Relaxed structures from a DFT study of interstitial Cu at the intrinsic stacking fault on (111) in Ge (Fd-3m)

They can include metastable forms, forms that only their symmetry keeps from distorting, and reference structures, such as a clean host or a free molecule. Many lattices were held, and may come from another functional. Learned potentials proposed many of the starting structures, and made any amorphous part.

A periodic cell with the fault and a point defect at one site (1 Cu and 192 Ge atoms, charge +1), relaxed in r2SCAN:
193
Lattice="12.0491 -6.9566 0 0 13.9131 0 0 0 26.2725" pbc="T T T"
Ge 10.04 -3.478 2.439
Ge 0.001 0.001 2.437
Ge 4.016 -0.002 2.438
Ge 8.032 -0.001 2.438
Ge 2.008 3.478 2.438
Ge 6.026 3.477 2.437
Ge 10.042 3.479 2.439
Ge 0 6.957 2.44
Ge 4.016 6.955 2.438
Ge 8.033 6.956 2.439
Ge 2.008 10.434 2.44
Ge 6.025 10.433 2.438
Ge 8.034 -4.638 3.257
Ge 2.008 -1.16 3.253
Ge 6.025 -1.161 3.252
Ge 10.041 -1.159 3.254
Ge 0 2.32 3.253
Ge 4.017 2.318 3.251
Ge 8.035 2.318 3.253
Ge 2.008 5.797 3.254
Ge 6.026 5.796 3.252
Ge 10.043 5.798 3.253
Ge 0 9.276 3.258
Ge 4.017 9.274 3.253
Ge 8.032 -4.639 5.716
Ge 12.047 -4.638 5.71
Ge 6.024 -1.163 5.71
Ge 10.039 -1.159 5.712
Ge 4.016 2.317 5.71
Ge 8.034 2.319 5.711
Ge 2.006 5.797 5.711
Ge 6.026 5.797 5.71
Ge 10.043 5.798 5.712
Ge 0 9.274 5.717
Ge 4.016 9.272 5.712
Ge 2.007 12.75 5.711
Ge 10.042 -5.798 6.531
Ge 8.033 -2.319 6.531
Ge 12.047 -2.319 6.525
Ge 2.007 1.158 6.52
Ge 6.027 1.157 6.52
Ge 10.04 1.159 6.532
Ge 4.017 4.639 6.52
Ge 8.035 4.638 6.524
Ge 2.009 8.114 6.531
Ge 6.024 8.114 6.53
Ge 0 11.594 6.531
Ge 4.016 11.591 6.524
Ge 10.039 -5.798 8.989
Ge 8.031 -2.322 8.989
Ge 12.041 -2.317 8.981
Ge 2.005 1.157 8.975
Ge 6.025 1.157 8.975
Ge 10.04 1.159 8.989
Ge 4.014 4.638 8.975
Ge 8.037 4.64 8.979
Ge 2.005 8.114 8.989
Ge 6.024 8.115 8.988
Ge 0 11.591 8.989
Ge 4.015 11.586 8.98
Ge 10.04 -3.479 9.81
Ge 0.002 0 9.807
Ge 4.016 -0.003 9.781
Ge 8.029 0.001 9.807
Ge 12.047 -0.002 9.809
Ge 2.006 3.478 9.781
Ge 6.025 3.478 9.78
Ge 10.04 3.478 9.809
Ge 4.016 6.953 9.806
Ge 8.033 6.956 9.809
Ge 2.008 10.433 9.81
Ge 6.023 10.434 9.809
Ge 6.023 -3.478 12.284
Ge 10.041 -3.476 12.284
Ge 4.018 -0.023 12.255
Ge 8.06 -0.015 12.286
Ge 12.048 -0.002 12.284
Ge 1.989 3.491 12.255
Ge 6.043 3.489 12.254
Ge 10.04 3.481 12.284
Ge 12.025 6.942 12.286
Ge 4.017 6.988 12.286
Ge 8.035 6.955 12.283
Ge 2.01 10.434 12.284
Ge 10.033 -5.791 13.122
Ge 8.03 -2.329 13.122
Ge 12.04 -2.315 13.124
Ge 2.003 1.156 13.09
Ge 6.031 1.156 13.089
Ge 10.048 1.166 13.122
Ge 4.015 4.646 13.089
Ge 8.038 4.642 13.122
Ge 1.997 8.118 13.122
Ge 6.034 8.119 13.121
Ge 0.002 11.584 13.122
Ge 4.015 11.585 13.124
Cu 4.021 2.322 14.285
Ge 10.034 -5.79 15.596
Ge 8.03 -2.326 15.596
Ge 12.043 -2.314 15.598
Ge 2.01 1.162 15.623
Ge 6.025 1.159 15.624
Ge 10.046 1.166 15.596
Ge 4.016 4.64 15.623
Ge 8.038 4.642 15.596
Ge 1.999 8.119 15.596
Ge 6.032 8.119 15.595
Ge 0.001 11.587 15.596
Ge 4.015 11.588 15.598
Ge 6.023 -3.478 16.429
Ge 10.041 -3.476 16.429
Ge 8.054 -0.011 16.425
Ge 10.04 3.481 16.429
Ge 12.029 6.947 16.422
Ge -0.001 6.958 16.43
Ge 4.017 6.983 16.424
Ge 8.034 6.957 16.428
Ge 2.009 10.436 16.429
Ge 4.017 -0.018 16.455
Ge 1.992 3.49 16.455
Ge 6.042 3.489 16.454
Ge 10.036 -3.476 18.885
Ge 0.002 0.005 18.884
Ge 4.014 -0.002 18.911
Ge 8.026 0.003 18.886
Ge 12.046 0.002 18.886
Ge 2.004 3.481 18.911
Ge 6.024 3.479 18.91
Ge 10.04 3.481 18.885
Ge 4.014 6.952 18.885
Ge 8.032 6.958 18.884
Ge 2.005 10.434 18.885
Ge 6.022 10.434 18.885
Ge 8.031 -4.637 19.702
Ge 12.042 -4.636 19.708
Ge 6.026 -1.163 19.709
Ge 10.038 -1.157 19.701
Ge 4.015 2.32 19.715
Ge 8.037 2.32 19.708
Ge 12.047 2.321 19.703
Ge 2.004 5.803 19.709
Ge 6.026 5.802 19.708
Ge 10.041 5.8 19.699
Ge 4.014 9.275 19.7
Ge 2.003 12.751 19.708
Ge 8.03 -4.637 22.161
Ge 12.044 -4.637 22.166
Ge 6.024 -1.16 22.167
Ge 10.037 -1.157 22.161
Ge 4.014 2.319 22.172
Ge 8.033 2.319 22.166
Ge 12.047 2.32 22.162
Ge 2.006 5.8 22.167
Ge 6.023 5.799 22.166
Ge 10.041 5.8 22.16
Ge 4.014 9.274 22.161
Ge 2.004 12.754 22.166
Ge 10.037 -5.796 22.98
Ge 8.032 -2.319 22.98
Ge 12.046 -2.316 22.978
Ge 2.004 1.16 22.981
Ge 6.025 1.16 22.981
Ge 10.041 1.16 22.981
Ge 4.015 4.64 22.981
Ge 8.033 4.64 22.978
Ge 12.046 4.638 22.98
Ge 2.006 8.119 22.981
Ge 6.023 8.118 22.98
Ge 4.014 11.594 22.978
Ge 10.039 -5.797 25.438
Ge 8.031 -2.319 25.438
Ge 12.047 -2.318 25.437
Ge 2.007 1.159 25.438
Ge 6.024 1.158 25.438
Ge 10.041 1.159 25.439
Ge 4.016 4.637 25.438
Ge 8.033 4.638 25.437
Ge 12.048 4.638 25.438
Ge 2.007 8.116 25.439
Ge 6.023 8.116 25.437
Ge 4.015 11.592 25.437
Ge 12.048 -6.956 26.252
Ge 10.04 -3.478 26.253
Ge 4.016 -0.001 26.252
Ge 8.033 0 26.253
Ge 2.007 3.479 26.252
Ge 6.025 3.478 26.251
Ge 10.041 3.479 26.254
Ge 0 6.957 26.254
Ge 4.016 6.956 26.253
Ge 8.032 6.957 26.253
Ge 2.007 10.435 26.254
Ge 6.024 10.434 26.253

A periodic cell with the fault and a point defect at one site (1 Cu and 192 Ge atoms, charge +1), relaxed in r2SCAN:
193
Lattice="12.0491 -6.9566 0 0 13.9131 0 0 0 26.2725" pbc="T T T"
Cu 1.002 1.74 1.214
Ge 6.015 -3.47 2.439
Ge 10.018 -3.466 2.447
Ge 4.001 0.008 2.437
Ge 8.019 0.002 2.44
Ge 12.015 0.019 2.431
Ge 6.036 3.48 2.447
Ge 10.034 3.473 2.44
Ge 4.016 6.963 2.44
Ge 7.998 6.975 2.431
Ge 2.011 10.423 2.447
Ge 2.051 3.55 2.494
Ge 12.007 6.882 2.495
Ge 8.016 -4.628 3.27
Ge 12.002 -4.611 3.35
Ge 6.013 -1.153 3.264
Ge 10.024 -1.15 3.27
Ge 4.035 2.322 3.278
Ge 8.034 2.314 3.271
Ge 12.044 2.329 3.27
Ge 6.013 5.796 3.27
Ge 9.965 5.783 3.28
Ge 1.982 5.87 3.28
Ge 4.02 9.276 3.271
Ge 2.014 12.736 3.279
Ge 8.029 -4.636 5.728
Ge 6.02 -1.159 5.724
Ge 10.035 -1.16 5.728
Ge 4.028 2.319 5.736
Ge 8.036 2.315 5.73
Ge 2.007 5.801 5.738
Ge 6.025 5.797 5.728
Ge 10.035 5.793 5.738
Ge -0.001 9.272 5.729
Ge 4.02 9.272 5.729
Ge 2.012 12.741 5.737
Ge 0.017 2.307 5.799
Ge 8.029 -2.318 6.546
Ge 10.043 1.157 6.549
Ge 4.018 4.639 6.547
Ge 12.047 4.633 6.548
Ge 6.026 8.113 6.549
Ge 12.047 -2.309 6.554
Ge 2.035 1.143 6.56
Ge 6.032 1.155 6.551
Ge 8.028 4.632 6.551
Ge 2.01 8.121 6.551
Ge 10.03 8.112 6.554
Ge 4.022 11.588 6.551
Ge 8.028 -2.319 9.003
Ge 12.046 -2.319 9.01
Ge 2.011 1.155 9.015
Ge 6.024 1.157 9.006
Ge 10.04 1.157 9.005
Ge 4.014 4.637 9.004
Ge 8.029 4.635 9.006
Ge 12.045 4.636 9.004
Ge 2.006 8.116 9.006
Ge 6.023 8.114 9.004
Ge 10.037 8.114 9.01
Ge 4.016 11.591 9.006
Ge 10.037 -3.478 9.824
Ge 4.02 -0.004 9.829
Ge 8.033 -0.001 9.825
Ge 2.007 3.477 9.824
Ge 6.022 3.476 9.824
Ge 10.039 3.476 9.824
Ge -0.001 6.958 9.827
Ge 4.015 6.956 9.824
Ge 8.029 6.953 9.826
Ge 12.047 6.954 9.824
Ge 2.007 10.435 9.824
Ge 6.024 10.432 9.825
Ge 6.024 -3.48 12.299
Ge 10.04 -3.478 12.299
Ge 0 -0.001 12.299
Ge 4.018 -0.002 12.302
Ge 8.033 0 12.299
Ge 2.008 3.478 12.299
Ge 6.023 3.478 12.299
Ge 10.041 3.477 12.299
Ge 0 6.957 12.301
Ge 4.016 6.956 12.299
Ge 8.032 6.955 12.3
Ge 2.007 10.435 12.299
Ge 8.03 -2.319 13.121
Ge 12.048 -2.32 13.121
Ge 2.008 1.158 13.122
Ge 6.024 1.159 13.122
Ge 10.04 1.158 13.122
Ge 4.015 4.637 13.122
Ge 8.031 4.636 13.121
Ge 12.047 4.636 13.122
Ge 2.007 8.115 13.121
Ge 6.023 8.115 13.122
Ge 10.04 8.115 13.121
Ge 4.015 11.592 13.122
Ge 10.041 -5.797 15.596
Ge 4.017 -2.32 15.596
Ge 8.031 -2.318 15.595
Ge 2.009 1.159 15.597
Ge 6.026 1.16 15.596
Ge 10.042 1.159 15.597
Ge 0 4.637 15.596
Ge 4.017 4.638 15.596
Ge 8.034 4.637 15.596
Ge 2.009 8.115 15.596
Ge 6.025 8.116 15.597
Ge 0 11.594 15.596
Ge 6.025 -3.478 16.415
Ge 10.04 -3.477 16.411
Ge 0.001 0 16.415
Ge 4.019 0 16.414
Ge 8.034 0.001 16.415
Ge 2.009 3.479 16.415
Ge 6.026 3.479 16.414
Ge 10.042 3.478 16.415
Ge 0.002 6.956 16.415
Ge 4.018 6.957 16.415
Ge 8.035 6.956 16.415
Ge 2.009 10.435 16.414
Ge 6.024 -3.478 18.87
Ge 10.036 -3.476 18.866
Ge 0 -0.001 18.871
Ge 4.02 -0.002 18.871
Ge 8.033 0.001 18.87
Ge 2.009 3.479 18.871
Ge 6.027 3.48 18.869
Ge 10.041 3.477 18.871
Ge 0.001 6.955 18.871
Ge 4.018 6.957 18.871
Ge 8.035 6.957 18.871
Ge 2.008 10.432 18.869
Ge 8.032 -4.637 19.684
Ge 12.045 -4.635 19.677
Ge 2.01 -1.161 19.681
Ge 6.028 -1.161 19.688
Ge 10.041 -1.158 19.685
Ge 4.019 2.319 19.681
Ge 8.033 2.319 19.686
Ge 2.011 5.797 19.688
Ge 6.027 5.799 19.685
Ge 10.042 5.796 19.687
Ge 0.001 9.274 19.685
Ge 4.017 9.276 19.686
Ge 8.026 -4.635 22.142
Ge 12.023 -4.622 22.134
Ge 6.029 -1.162 22.148
Ge 10.036 -1.154 22.143
Ge 4.027 2.322 22.14
Ge 8.031 2.32 22.144
Ge 12.048 2.313 22.143
Ge 2.01 5.8 22.147
Ge 6.03 5.802 22.143
Ge 10.039 5.795 22.147
Ge 4.014 9.276 22.145
Ge 2.011 12.744 22.14
Ge 1.991 1.17 22.898
Ge 4.022 -2.319 22.966
Ge 8.037 -2.32 22.97
Ge 12.046 -2.307 22.958
Ge 6.028 1.156 22.966
Ge 10.038 1.162 22.965
Ge 4.022 4.64 22.957
Ge 8.033 4.637 22.966
Ge 2.009 8.118 22.966
Ge 6.022 8.119 22.964
Ge 10.03 8.115 22.958
Ge 0.001 11.59 22.957
Ge 2.053 1.134 25.348
Ge 4.034 -2.328 25.424
Ge 8.045 -2.326 25.43
Ge 12.043 -2.301 25.416
Ge 6.041 1.149 25.424
Ge 10.037 1.158 25.423
Ge 8.045 4.638 25.424
Ge 4.092 4.652 25.415
Ge 2.013 8.106 25.424
Ge 6.023 8.12 25.422
Ge 10.022 8.113 25.416
Ge 0.026 11.522 25.415
Ge 4.038 -0.012 26.247
Ge 12.046 0.012 26.247
Ge 2.05 3.552 26.201
Ge 12.006 6.885 26.201
Ge 8.021 6.954 26.246
Ge 6.038 -3.481 26.254
Ge 10.056 -3.486 26.257
Ge 8.042 -0.009 26.254
Ge 6.059 3.459 26.262
Ge 10.041 3.471 26.254
Ge 4.023 6.961 26.254
Ge 2.042 10.416 26.263

A periodic cell with the fault and a point defect at one site (1 Cu and 192 Ge atoms, charge +1), relaxed in r2SCAN:
193
Lattice="12.0491 -6.9566 0 0 13.9131 0 0 0 26.2725" pbc="T T T"
Cu 3.959 2.286 0.82
Ge 10.04 -3.478 2.445
Ge 8.043 -0.004 2.444
Ge 10.044 3.479 2.445
Ge 0 6.958 2.444
Ge 4.018 6.967 2.444
Ge 8.035 6.958 2.445
Ge 12.041 6.951 2.445
Ge 2.008 10.432 2.445
Ge 6.026 10.432 2.444
Ge 4.019 -0.024 2.454
Ge 1.992 3.489 2.454
Ge 6.042 3.487 2.457
Ge 8.035 -4.638 3.268
Ge 12.04 -4.649 3.267
Ge 6.044 -1.164 3.267
Ge 10.048 -1.162 3.269
Ge 4.021 2.318 3.335
Ge 8.046 2.308 3.268
Ge 2.015 5.814 3.267
Ge 6.022 5.812 3.268
Ge 10.036 5.794 3.27
Ge 0.001 9.276 3.268
Ge 4.018 9.282 3.269
Ge 1.994 12.75 3.267
Ge 8.033 -4.638 5.726
Ge 12.045 -4.635 5.726
Ge 6.025 -1.165 5.727
Ge 10.041 -1.159 5.727
Ge 8.037 2.322 5.727
Ge 2.004 5.799 5.726
Ge 6.029 5.799 5.727
Ge 10.042 5.798 5.728
Ge 0 9.275 5.727
Ge 4.017 9.274 5.727
Ge 2.009 12.748 5.727
Ge 4.015 2.318 5.795
Ge 10.04 -5.797 6.545
Ge 4.018 -2.321 6.545
Ge 8.035 -2.32 6.545
Ge 10.043 1.159 6.545
Ge -0.001 4.639 6.545
Ge 8.035 4.639 6.546
Ge 2.009 8.118 6.545
Ge 6.026 8.118 6.545
Ge -0.001 11.593 6.545
Ge 1.992 1.15 6.553
Ge 6.041 1.151 6.552
Ge 4.017 4.655 6.552
Ge 10.041 -5.797 9.001
Ge 8.032 -2.32 9.002
Ge 2.005 1.157 9.009
Ge 6.026 1.158 9.008
Ge 10.04 1.159 9.002
Ge -0.001 4.638 9.002
Ge 4.016 4.639 9.008
Ge 8.033 4.638 9.002
Ge 2.007 8.115 9.001
Ge 6.024 8.115 9.001
Ge 0 11.593 9.001
Ge 4.016 11.593 9.002
Ge 6.025 -3.479 9.821
Ge 10.041 -3.478 9.821
Ge 4.017 -0.002 9.823
Ge 8.035 -0.002 9.824
Ge 2.007 3.479 9.823
Ge 6.026 3.479 9.823
Ge 10.042 3.478 9.821
Ge 0 6.957 9.821
Ge 4.016 6.959 9.824
Ge 8.033 6.957 9.821
Ge 12.047 6.955 9.824
Ge 2.008 10.434 9.821
Ge 6.026 -3.478 12.296
Ge 10.042 -3.478 12.296
Ge 0.001 0 12.299
Ge 4.018 0 12.298
Ge 8.035 0 12.298
Ge 2.009 3.479 12.298
Ge 6.026 3.479 12.298
Ge 10.042 3.479 12.297
Ge 0.001 6.957 12.296
Ge 4.017 6.958 12.298
Ge 8.034 6.958 12.296
Ge 2.009 10.435 12.296
Ge 10.041 -5.797 13.12
Ge 4.017 -2.32 13.119
Ge 8.033 -2.32 13.12
Ge 2.008 1.159 13.12
Ge 6.025 1.16 13.119
Ge 10.041 1.16 13.12
Ge 0 4.638 13.12
Ge 4.017 4.638 13.119
Ge 8.033 4.638 13.12
Ge 2.008 8.116 13.12
Ge 6.025 8.116 13.12
Ge 0 11.594 13.12
Ge 10.042 -5.796 15.595
Ge 4.018 -2.319 15.595
Ge 8.034 -2.318 15.595
Ge 2.009 1.16 15.595
Ge 6.026 1.161 15.595
Ge 10.042 1.161 15.595
Ge 0.001 4.639 15.595
Ge 4.018 4.638 15.594
Ge 8.035 4.639 15.595
Ge 2.009 8.117 15.595
Ge 6.026 8.117 15.595
Ge 0.001 11.595 15.595
Ge 6.027 -3.477 16.414
Ge 10.043 -3.477 16.414
Ge 0.002 0.001 16.413
Ge 4.018 0.001 16.412
Ge 8.035 0.001 16.412
Ge 2.01 3.48 16.413
Ge 6.027 3.48 16.413
Ge 10.043 3.48 16.415
Ge 0.002 6.958 16.415
Ge 4.018 6.958 16.412
Ge 8.035 6.958 16.414
Ge 2.01 10.436 16.414
Ge 6.025 -3.478 18.87
Ge 10.041 -3.477 18.87
Ge 0 0.001 18.869
Ge 4.017 -0.001 18.868
Ge 8.033 0.001 18.868
Ge 2.007 3.48 18.869
Ge 6.027 3.48 18.869
Ge 10.042 3.479 18.871
Ge 0 6.958 18.871
Ge 4.017 6.957 18.868
Ge 8.034 6.958 18.871
Ge 2.008 10.435 18.87
Ge 8.034 -4.636 19.688
Ge 2.008 -1.158 19.684
Ge 6.026 -1.159 19.684
Ge 10.041 -1.157 19.684
Ge 0.001 2.32 19.685
Ge 4.018 2.32 19.677
Ge 8.034 2.32 19.685
Ge 2.009 5.799 19.685
Ge 6.026 5.799 19.685
Ge 10.042 5.798 19.686
Ge 0.001 9.277 19.688
Ge 4.017 9.275 19.684
Ge 8.033 -4.637 22.147
Ge 12.046 -4.64 22.144
Ge 6.028 -1.161 22.143
Ge 10.036 -1.156 22.143
Ge 4.018 2.32 22.135
Ge 8.036 2.318 22.144
Ge 2.008 5.802 22.144
Ge 6.025 5.802 22.144
Ge 10.043 5.799 22.145
Ge 0 9.276 22.147
Ge 4.016 9.27 22.142
Ge 2.004 12.753 22.144
Ge 12.048 -2.317 22.949
Ge 2.014 1.163 22.95
Ge 6.023 1.162 22.95
Ge 4.016 11.593 22.948
Ge 10.04 -5.797 22.967
Ge 8.034 -2.319 22.966
Ge 10.043 1.16 22.966
Ge 4.017 4.635 22.951
Ge 8.033 4.638 22.954
Ge 2.008 8.118 22.966
Ge 6.026 8.118 22.966
Ge -0.001 11.594 22.967
Ge 10.041 -5.799 25.425
Ge 8.028 -2.318 25.424
Ge 11.988 -2.288 25.405
Ge 1.991 1.148 25.411
Ge 6.041 1.143 25.411
Ge 10.039 1.162 25.424
Ge 12.048 4.639 25.425
Ge 4.012 4.659 25.413
Ge 8.071 4.66 25.412
Ge 2.007 8.111 25.424
Ge 6.026 8.113 25.424
Ge 4.012 11.525 25.404
Ge 4.021 -0.071 26.224
Ge 1.95 3.515 26.224
Ge 6.06 3.497 26.235
Ge 10.024 -3.487 26.26
Ge 8.045 -0.006 26.262
Ge 12.047 0.014 26.259
Ge 10.049 3.474 26.259
Ge 4.018 6.969 26.262
Ge 8.033 6.966 26.259
Ge 12.039 6.951 26.263
Ge 1.992 10.424 26.259
Ge 6.035 10.426 26.259

A periodic cell with the fault and a point defect at one site (1 Cu and 192 Ge atoms, charge +1), relaxed in r2SCAN:
193
Lattice="12.0491 -6.9566 0 0 13.9131 0 0 0 26.2725" pbc="T T T"
Ge 6.025 -3.478 2.439
Ge 10.04 -3.477 2.44
Ge 0 0.001 2.438
Ge 4.016 0 2.438
Ge 8.033 0.001 2.438
Ge 2.007 3.479 2.438
Ge 6.025 3.479 2.438
Ge 10.042 3.479 2.44
Ge 0 6.958 2.439
Ge 4.017 6.957 2.438
Ge 8.033 6.958 2.44
Ge 2.008 10.435 2.439
Ge 8.033 -4.636 3.258
Ge 2.008 -1.159 3.253
Ge 6.026 -1.159 3.253
Ge 10.041 -1.158 3.254
Ge 0 2.32 3.253
Ge 4.017 2.32 3.251
Ge 8.034 2.32 3.253
Ge 2.009 5.799 3.253
Ge 6.025 5.799 3.253
Ge 10.042 5.799 3.254
Ge 0.001 9.276 3.258
Ge 4.017 9.276 3.254
Ge 8.033 -4.637 5.718
Ge 12.047 -4.636 5.711
Ge 6.025 -1.161 5.711
Ge 10.039 -1.158 5.712
Ge 4.016 2.319 5.71
Ge 8.035 2.32 5.711
Ge 2.007 5.799 5.711
Ge 6.027 5.799 5.711
Ge 10.044 5.799 5.712
Ge 0 9.276 5.718
Ge 4.017 9.274 5.712
Ge 2.008 12.752 5.711
Ge 10.042 -5.796 6.531
Ge 4.017 -2.32 6.524
Ge 8.033 -2.317 6.531
Ge 2.007 1.159 6.521
Ge 6.027 1.159 6.52
Ge 10.041 1.16 6.532
Ge -0.001 4.64 6.524
Ge 4.017 4.64 6.52
Ge 8.036 4.64 6.524
Ge 2.01 8.116 6.531
Ge 6.024 8.116 6.531
Ge 0.001 11.596 6.531
Ge 10.04 -5.796 8.989
Ge 8.031 -2.32 8.989
Ge 12.043 -2.316 8.98
Ge 2.006 1.159 8.976
Ge 6.026 1.159 8.976
Ge 10.04 1.16 8.99
Ge 4.016 4.639 8.975
Ge 8.039 4.641 8.98
Ge 2.006 8.115 8.989
Ge 6.025 8.115 8.989
Ge 0.001 11.593 8.989
Ge 4.016 11.587 8.98
Ge 10.041 -3.477 9.809
Ge 0.003 0.001 9.806
Ge 4.017 -0.001 9.781
Ge 8.029 0.001 9.809
Ge 2.007 3.48 9.78
Ge 6.027 3.48 9.782
Ge 10.042 3.479 9.809
Ge -0.001 6.956 9.809
Ge 4.016 6.953 9.809
Ge 8.034 6.956 9.809
Ge 2.01 10.434 9.809
Ge 6.024 10.434 9.808
Ge 10.041 -3.476 12.284
Ge 4.015 -0.021 12.255
Ge 8.051 -0.012 12.289
Ge 12.047 -0.002 12.284
Ge 1.99 3.488 12.255
Ge 6.043 3.49 12.255
Ge 10.04 3.479 12.283
Ge 12.022 6.941 12.286
Ge 4.015 6.979 12.289
Ge 8.033 6.955 12.284
Ge 2.011 10.433 12.283
Ge 6.023 10.433 12.283
Ge 10.031 -5.791 13.121
Ge 8.029 -2.329 13.121
Ge 12.042 -2.316 13.121
Ge 1.998 1.153 13.087
Ge 6.022 1.161 13.094
Ge 10.045 1.164 13.121
Ge 4.016 4.636 13.093
Ge 8.039 4.641 13.121
Ge 1.998 8.117 13.121
Ge 6.03 8.117 13.121
Ge 0.001 11.582 13.121
Ge 4.016 11.586 13.121
Cu 3.97 2.292 14.363
Ge 10.03 -5.791 15.595
Ge 8.03 -2.329 15.595
Ge 12.043 -2.316 15.595
Ge 1.997 1.153 15.63
Ge 6.026 1.161 15.624
Ge 10.046 1.163 15.595
Ge 4.018 4.639 15.624
Ge 8.04 4.641 15.595
Ge 1.998 8.118 15.595
Ge 6.031 8.118 15.596
Ge 0.001 11.582 15.595
Ge 4.016 11.588 15.595
Ge 10.042 -3.476 16.429
Ge 8.054 -0.014 16.425
Ge 10.04 3.478 16.429
Ge 12.019 6.939 16.426
Ge -0.001 6.955 16.429
Ge 4.015 6.982 16.425
Ge 8.032 6.956 16.43
Ge 2.011 10.435 16.429
Ge 6.023 10.434 16.429
Ge 4.015 -0.019 16.456
Ge 1.991 3.487 16.456
Ge 6.043 3.489 16.455
Ge 10.038 -3.478 18.886
Ge 0.003 0.002 18.887
Ge 4.015 -0.001 18.912
Ge 8.027 0.002 18.886
Ge 12.046 0 18.885
Ge 2.006 3.479 18.912
Ge 6.025 3.479 18.911
Ge 10.042 3.478 18.886
Ge 4.015 6.951 18.886
Ge 8.033 6.957 18.886
Ge 2.007 10.433 18.885
Ge 6.023 10.432 18.885
Ge 8.032 -4.638 19.703
Ge 12.043 -4.637 19.709
Ge 6.026 -1.164 19.709
Ge 10.039 -1.159 19.7
Ge 4.017 2.32 19.717
Ge 8.037 2.319 19.709
Ge 2.004 5.802 19.709
Ge 6.026 5.802 19.709
Ge 10.041 5.797 19.701
Ge 0 9.275 19.703
Ge 4.016 9.274 19.7
Ge 2.005 12.749 19.709
Ge 8.032 -4.638 22.162
Ge 12.047 -4.639 22.167
Ge 6.026 -1.16 22.167
Ge 10.038 -1.158 22.161
Ge 4.016 2.319 22.173
Ge 8.034 2.318 22.167
Ge 2.007 5.8 22.167
Ge 6.024 5.8 22.167
Ge 10.041 5.798 22.162
Ge -0.001 9.276 22.162
Ge 4.015 9.274 22.161
Ge 2.005 12.753 22.167
Ge 10.039 -5.797 22.981
Ge 4.016 -2.32 22.978
Ge 8.034 -2.32 22.981
Ge 12.047 -2.318 22.978
Ge 2.006 1.159 22.982
Ge 6.026 1.159 22.982
Ge 10.042 1.159 22.981
Ge 4.016 4.641 22.982
Ge 8.033 4.639 22.979
Ge 12.047 4.637 22.981
Ge 2.007 8.118 22.98
Ge 6.024 8.119 22.981
Ge 10.039 -5.797 25.438
Ge 4.016 -2.319 25.437
Ge 8.033 -2.319 25.438
Ge 12.047 -2.318 25.437
Ge 2.007 1.16 25.439
Ge 6.025 1.159 25.439
Ge 10.042 1.16 25.439
Ge 4.016 4.639 25.44
Ge 8.033 4.639 25.438
Ge 2.008 8.117 25.438
Ge 6.024 8.118 25.438
Ge -0.001 11.594 25.438
Ge 6.025 -3.477 26.254
Ge 10.041 -3.478 26.254
Ge -0.001 0.001 26.253
Ge 4.017 0 26.252
Ge 8.034 0 26.253
Ge 2.008 3.48 26.252
Ge 6.025 3.479 26.252
Ge 10.041 3.479 26.254
Ge 0.001 6.957 26.254
Ge 4.017 6.959 26.253
Ge 8.032 6.958 26.254
Ge 2.008 10.436 26.254
